Relaxed surfaces of ReCoSi (Pnma)

Miller indices refer to the conventional cell with roughly a = 5.8 Å, b = 3.6 Å, c = 6.8 Å. A slab's termination, or an adsorbate's site, needn't be the most stable one. Unless it was free, the lattice is the bulk crystal's, which may come from another functional.

A (210) slab (16 Co, 16 Re and 16 Si atoms, net moment 13.4 μB), relaxed in r2SCAN:
48
Lattice="6.7245 0 0 0 9.4244 0 0 0 22.5555" pbc="T T F"
Si 2.577 1.932 7.217
Si 0.786 6.645 7.217
Re 1.284 4.129 7.671
Re 2.078 8.841 7.671
Co 0.378 1.457 7.781
Co 2.984 6.169 7.781
Co 3.749 3.83 7.943
Co 6.338 8.542 7.943
Si 5.854 3.266 8.318
Si 4.233 7.979 8.318
Re 4.598 1.039 8.358
Re 5.489 5.752 8.358
Si 0.77 0.195 9.597
Si 2.592 4.907 9.597
Re 2.133 2.395 9.666
Re 1.229 7.107 9.666
Co 0.406 4.449 10.055
Co 2.957 9.161 10.055
Co 6.309 2.024 10.235
Co 3.778 6.737 10.235
Re 4.595 4.019 10.566
Re 5.492 8.731 10.566
Si 4.168 1.558 10.736
Si 5.919 6.27 10.736
Si 0.806 3.154 11.82
Si 2.557 7.867 11.82
Re 1.233 0.693 11.989
Re 2.129 5.405 11.989
Co 2.947 2.688 12.321
Co 0.415 7.4 12.321
Co 3.768 0.264 12.501
Co 6.319 4.976 12.501
Re 5.495 2.317 12.889
Re 4.591 7.029 12.889
Si 4.132 4.517 12.959
Si 5.955 9.229 12.959
Si 2.492 1.446 14.237
Re 1.235 3.673 14.198
Si 0.871 6.158 14.237
Re 2.127 8.385 14.198
Co 0.387 0.882 14.612
Co 2.975 5.594 14.612
Co 3.741 3.255 14.775
Co 6.346 7.967 14.775
Re 4.646 0.583 14.885
Re 5.441 5.296 14.885
Si 5.939 2.78 15.339
Si 4.148 7.492 15.339

A (210) slab with H2O added as an adsorbate (16 Co, 2 H, 1 O, 16 Re and 16 Si atoms, net moment 12.8 μB), relaxed in r2SCAN with the first 24 atoms held:
51
Lattice="6.7245 0 0 0 9.4244 0 0 0 22.5555" pbc="T T F"
Si 2.577 1.932 5.967
Si 0.786 6.645 5.967
Re 1.284 4.129 6.421
Re 2.078 8.841 6.421
Co 0.378 1.457 6.531
Co 2.984 6.169 6.531
Co 3.749 3.83 6.693
Co 6.338 8.542 6.693
Re 4.598 1.039 7.108
Si 5.854 3.266 7.068
Re 5.489 5.752 7.108
Si 4.233 7.979 7.068
Si 0.77 0.195 8.347
Si 2.592 4.907 8.347
Re 2.133 2.395 8.416
Re 1.229 7.107 8.416
Co 0.406 4.449 8.805
Co 2.957 9.161 8.805
Co 6.309 2.024 8.985
Co 3.778 6.737 8.985
Re 4.595 4.019 9.316
Re 5.492 8.731 9.316
Si 4.168 1.558 9.486
Si 5.919 6.27 9.486
Si 0.801 3.152 10.572
Si 2.553 7.874 10.568
Re 1.226 0.692 10.739
Re 2.125 5.409 10.735
Co 2.948 2.694 11.06
Co 0.408 7.409 11.073
Co 3.773 0.269 11.267
Co 6.323 4.976 11.251
Re 4.585 7.028 11.62
Re 5.494 2.312 11.652
Si 4.131 4.528 11.696
Si 5.935 9.238 11.731
Re 1.25 3.673 12.947
Re 2.117 8.376 12.944
Si 2.527 1.444 12.955
Si 0.866 6.157 12.985
Co 0.403 0.886 13.353
Co 2.968 5.607 13.366
Co 3.732 3.301 13.503
Co 6.349 7.973 13.533
Re 5.435 5.304 13.63
Re 4.667 0.64 13.742
Si 4.153 7.5 14.041
Si 5.95 2.811 14.086
H 3.121 0.218 15.889
O 3.934 0.746 15.882
H 3.651 1.664 16

A (210) slab with NH3 added as an adsorbate (16 Co, 3 H, 1 N, 16 Re and 16 Si atoms, net moment 12.7 μB), relaxed in r2SCAN with the first 24 atoms held:
52
Lattice="6.7245 0 0 0 9.4244 0 0 0 22.5555" pbc="T T F"
Si 2.577 1.932 5.967
Si 0.786 6.645 5.967
Re 1.284 4.129 6.421
Re 2.078 8.841 6.421
Co 0.378 1.457 6.531
Co 2.984 6.169 6.531
Co 3.749 3.83 6.693
Co 6.338 8.542 6.693
Re 4.598 1.039 7.108
Si 5.854 3.266 7.068
Re 5.489 5.752 7.108
Si 4.233 7.979 7.068
Si 0.77 0.195 8.347
Si 2.592 4.907 8.347
Re 2.133 2.395 8.416
Re 1.229 7.107 8.416
Co 0.406 4.449 8.805
Co 2.957 9.161 8.805
Co 6.309 2.024 8.985
Co 3.778 6.737 8.985
Re 4.595 4.019 9.316
Re 5.492 8.731 9.316
Si 4.168 1.558 9.486
Si 5.919 6.27 9.486
Si 0.802 3.152 10.572
Si 2.555 7.876 10.568
Re 1.23 0.693 10.739
Re 2.126 5.409 10.736
Co 2.95 2.693 11.064
Co 0.408 7.41 11.072
Co 3.774 0.272 11.271
Co 6.323 4.977 11.25
Re 4.585 7.029 11.62
Re 5.496 2.313 11.651
Si 4.132 4.53 11.696
Si 5.936 9.243 11.727
Re 1.252 3.674 12.945
Re 2.11 8.376 12.941
Si 2.532 1.442 12.972
Si 0.86 6.159 12.985
Co 0.401 0.888 13.349
Co 2.963 5.609 13.366
Co 3.732 3.307 13.503
Co 6.346 7.981 13.532
Re 5.432 5.304 13.631
Re 4.67 0.635 13.767
Si 4.152 7.499 14.037
Si 5.952 2.813 14.081
N 4.002 0.753 15.891
H 3.161 0.196 16.009
H 3.785 1.713 16.137
H 4.711 0.405 16.526
